Relaxed surfaces of CsRbMnCd2Te4 (Ima2)

Miller indices refer to the conventional cell with roughly a = 15.4 Å, b = 12.8 Å, c = 6.6 Å. A slab's termination, or an adsorbate's site, needn't be the most stable one. Unless it was free, the lattice is the bulk crystal's, which may come from another functional.

A (100) slab (8 Cd, 4 Cs, 4 Mn, 4 Rb and 16 Te atoms), relaxed in r2SCAN+rVV10:
36
Lattice="6.6521 0 0 0 12.7088 0 0 0 31.7274" pbc="T T F"
Cs 1.501 4.831 8.565
Rb 1.909 11.18 8.926
Te 4.844 4.799 10.308
Te 5.213 11.155 10.35
Te 1.456 1.633 10.35
Te 1.929 7.973 10.379
Cd 3.385 2.879 11.943
Mn 6.634 0.057 12.04
Mn 3.407 6.354 12.025
Cd 0.027 9.244 11.988
Cd 6.625 3.475 12.051
Cd 3.453 9.764 12.084
Te 1.556 11.168 13.63
Te 5.159 1.617 13.74
Te 1.886 4.756 13.662
Te 4.926 7.874 13.72
Rb 1.815 1.63 15.813
Cs 1.601 7.967 15.848
Rb 5.141 4.724 15.915
Cs 4.927 11.096 15.88
Te 1.833 4.737 17.988
Te 1.6 11.189 18.008
Te 5.212 1.598 18.065
Te 4.882 7.895 18.097
Cd 0.127 9.299 19.644
Mn 0.081 0 19.702
Cd 3.299 2.879 19.676
Mn 3.307 6.298 19.688
Cd 3.353 9.82 19.739
Cd 0.059 3.476 19.784
Te 5.255 11.091 21.349
Te 1.518 1.556 21.419
Te 4.782 4.721 21.377
Te 1.887 7.908 21.378
Rb 5.235 7.883 22.801
Cs 4.827 1.523 23.162

A (100) slab (8 Cd, 4 Cs, 4 Mn, 4 Rb and 16 Te atoms, net moment 1.7 μB), relaxed in r2SCAN+rVV10 with the first 14 atoms held:
36
Lattice="6.6521 0 0 0 12.7088 0 0 0 29.5674" pbc="T T F"
Cs 4.901 1.608 13.704
Cs 1.575 4.746 13.704
Rb 5.154 7.984 13.704
Rb 1.828 11.079 13.704
Te 1.552 1.545 15.879
Te 4.878 4.809 15.879
Te 1.879 7.95 15.864
Te 5.205 11.113 15.864
Mn 0.028 0 17.541
Cd 3.375 2.913 17.53
Cd 0.049 3.441 17.53
Mn 3.354 6.354 17.541
Cd 0.049 9.267 17.551
Cd 3.375 9.796 17.551
Te 5.35 1.67 8.441
Te 1.317 11.033 8.404
Te 2 4.964 8.507
Te 4.67 7.773 8.467
Cd 3.351 2.875 9.904
Cd 3.32 9.862 9.892
Cd 0.05 3.58 9.987
Cd 6.625 9.12 9.967
Mn 0.005 12.682 10.109
Mn 3.337 6.396 10.269
Te 1.588 1.567 11.74
Te 4.913 4.858 11.821
Te 1.796 7.958 11.844
Te 5.112 11.066 11.769
Te 5.177 1.556 19.282
Te 1.853 4.789 19.289
Te 4.882 7.91 19.302
Te 1.558 11.162 19.297
Rb 1.819 1.622 20.911
Rb 5.151 4.726 20.887
Cs 1.583 7.944 21.185
Cs 4.917 11.129 21.208

A (100) slab (8 Cd, 4 Cs, 4 Mn, 4 Rb and 16 Te atoms), relaxed in r2SCAN+rVV10 with the first 14 atoms held:
36
Lattice="6.6521 0 0 0 12.7088 0 0 0 29.5674" pbc="T T F"
Cs 4.901 1.608 13.704
Cs 1.575 4.746 13.704
Rb 5.154 7.984 13.704
Rb 1.828 11.079 13.704
Te 1.552 1.545 15.879
Te 4.878 4.809 15.879
Te 1.879 7.95 15.864
Te 5.205 11.113 15.864
Mn 0.028 0 17.541
Cd 3.375 2.913 17.53
Cd 0.049 3.441 17.53
Mn 3.354 6.354 17.541
Cd 0.049 9.267 17.551
Cd 3.375 9.796 17.551
Te 4.669 7.892 8.434
Te 1.345 11.16 8.434
Te 5.332 1.532 8.474
Te 2.005 4.834 8.474
Cd 3.352 2.823 9.933
Cd 0.027 3.538 9.938
Cd 0.001 9.154 9.917
Cd 3.327 9.902 9.916
Mn 3.337 6.39 10.197
Mn 0.011 12.674 10.193
Te 1.583 1.538 11.778
Te 4.91 4.822 11.78
Te 1.8 7.979 11.804
Te 5.129 11.079 11.803
Te 5.179 1.563 19.288
Te 1.853 4.792 19.288
Te 4.882 7.907 19.295
Te 1.556 11.156 19.296
Rb 1.823 1.618 20.898
Rb 5.148 4.737 20.898
Cs 1.589 7.942 21.207
Cs 4.915 11.121 21.207

A (010) slab (8 Cd, 4 Cs, 4 Mn, 4 Rb and 16 Te atoms), relaxed in r2SCAN+rVV10:
36
Lattice="6.6521 0 0 0 15.3474 0 0 0 28.5602" pbc="T T F"
Cs 1.577 3.836 9.13
Rb 5.195 11.507 9.334
Te 1.862 9.401 9.534
Te 1.863 13.619 9.534
Te 4.898 1.769 9.622
Te 4.897 5.906 9.62
Cd 0.059 0.002 10.603
Cd 0.058 7.671 10.604
Mn 3.36 0.011 10.919
Mn 3.36 7.663 10.919
Te 1.746 1.672 12.643
Te 1.745 6.002 12.642
Te 4.994 9.305 12.62
Te 4.995 13.716 12.62
Rb 5.045 3.838 12.656
Cs 1.686 11.511 12.679
Cd 0.042 0.02 14.224
Cd 0.042 7.654 14.224
Cd 3.368 0.02 14.337
Cd 3.368 7.653 14.337
Te 5.071 1.672 15.918
Rb 1.719 3.836 15.904
Te 5.072 6.002 15.918
Te 1.669 9.305 15.94
Cs 5.012 11.51 15.881
Te 1.668 13.717 15.941
Mn 0.034 0.011 17.642
Mn 0.034 7.662 17.641
Cd 3.384 0.002 17.957
Cd 3.385 7.672 17.957
Te 1.571 1.768 18.94
Te 1.572 5.905 18.938
Te 5.189 9.402 19.026
Te 5.188 13.62 19.026
Rb 1.869 11.514 19.226
Cs 4.903 3.838 19.43

A (321) slab (16 Cd, 8 Cs, 8 Mn, 8 Rb and 32 Te atoms), relaxed in r2SCAN+rVV10 with the first 36 atoms held:
72
Lattice="10.5037 0 0 -3.4755 18.0676 0 0 0 28.629" pbc="T T F"
Cd 0.048 7.364 11.608
Mn -0.676 11.708 11.747
Cd -1.386 16.085 11.907
Te 2.877 7.681 12.297
Te 1.956 12.249 12.251
Te 3.839 3.449 12.436
Te 1.223 17.008 12.428
Cs 5.489 10.694 12.531
Rb 7.294 1.874 12.65
Cs 4.643 15.188 12.552
Rb 6.474 6.344 12.694
Te 0.212 0.096 12.762
Te -2.342 13.596 12.809
Te -0.542 4.851 12.96
Te -1.402 9.359 12.968
Cd 2.823 0.979 13.332
Mn 2.115 5.326 13.456
Cd 1.421 9.706 13.602
Cd 2.154 12.668 15.027
Mn 1.431 17.011 15.165
Cd 4.196 3.321 15.325
Te 4.983 12.985 15.716
Te 4.062 17.553 15.669
Te 6.805 4.244 15.847
Te 5.945 8.752 15.854
Cs -2.909 15.998 15.95
Cs -0.278 2.424 15.971
Rb -1.104 7.178 16.068
Rb -1.923 11.647 16.112
Te 3.24 0.832 16.227
Te 2.319 5.4 16.181
Te 1.564 10.154 16.379
Te 0.704 14.663 16.386
Cd 4.93 6.283 16.75
Mn 4.222 10.629 16.874
Cd 3.527 15.009 17.02
Cd 8.578 1.914 8.644
Te 0.841 2.345 8.775
Mn 7.866 6.547 8.839
Te -0.026 6.923 8.807
Cd 6.985 10.731 8.938
Te -0.905 11.683 9.01
Te -1.618 16.257 9.035
Cs 3.386 5.377 9.147
Cs 2.523 9.999 9.141
Te 5.196 12.849 9.2
Te 5.916 8.224 9.256
Te 7.018 4.062 9.436
Rb 1.688 14.594 9.383
Te 4.382 17.504 9.436
Rb 4.345 1.002 9.494
Cd 7.746 13.806 9.828
Mn -3.456 18.012 10.009
Cd -0.471 4.376 10.183
Cd 4.063 17.978 18.459
Mn 6.99 4.352 18.606
Cd 6.321 8.615 18.819
Te -0.891 4.915 19.219
Te 0.03 0.22 19.313
Cs 2.645 3.29 19.307
Te -1.636 9.662 19.309
Rb 1.054 12.407 19.336
Rb 0.233 16.966 19.337
Cs 1.79 7.816 19.441
Te -2.274 14.204 19.528
Te 5.227 6.151 19.62
Te 4.444 10.755 19.615
Cd 7.042 11.738 19.662
Te 6.211 1.938 19.846
Te 3.566 15.441 19.822
Mn 6.194 15.802 19.89
Cd 8.969 2.404 19.99

A (211) slab (12 Cd, 6 Cs, 6 Mn, 6 Rb and 24 Te atoms), relaxed in r2SCAN+rVV10 with the first 22 atoms held:
54
Lattice="10.5037 0 0 4.9217 13.2138 0 0 0 31.024" pbc="T T F"
Cs 13.041 9.778 12.513
Te 9.621 11.568 12.864
Te 5.134 12.598 13.486
Rb 7.294 1.131 13.837
Te 3.839 2.707 14.038
Cd 2.823 0.09 14.264
Cd 10.551 6.704 14.251
Te 9.961 3.926 14.907
Rb 6.474 5.437 15.036
Te 2.877 6.831 14.999
Mn 2.115 4.256 15.509
Mn 9.828 10.863 15.509
Cs 5.489 9.681 16.004
Te 9.101 8.279 16.081
Te 12.459 11.256 16.136
Cd 4.196 1.836 16.796
Cd 11.924 8.45 16.783
Te 8.162 12.413 17.023
Cs 10.225 0.803 17.187
Te 6.805 2.593 17.538
Te 2.319 3.623 18.16
Rb 9.4 5.37 18.511
Te 7.582 7.126 8.078
Rb 9.968 9.91 9.162
Te 6.719 11.773 9.337
Cd 6.324 9.043 9.449
Cd 8.479 2.18 9.971
Te 12.742 12.754 10.067
Te 11.259 2.573 10.224
Rb 4.339 1.122 10.552
Mn 7.814 6.577 10.688
Mn 15.38 13.173 10.798
Cs 3.385 5.432 11.269
Te 7.007 4.028 11.403
Te 10.428 7.016 11.47
Cd 9.929 4.211 12.088
Cd 6.989 10.838 12.094
Te 6.043 8.16 12.212
Te 6.002 6.984 18.918
Cd 4.942 4.338 18.965
Cd 12.558 10.912 18.953
Te 12.013 8.123 19.569
Rb 8.641 9.724 19.566
Te 4.957 11.077 19.723
Mn 7.029 1.981 20.221
Mn 4.137 8.531 20.406
Cs 2.646 0.744 20.637
Te 11.201 12.558 20.787
Te 9.634 2.439 20.98
Cd 13.967 12.989 21.053
Te 5.225 3.38 21.722
Cd 5.639 6.101 21.663
Cs 12.315 5.23 22.119
Te 4.385 8.03 23.024
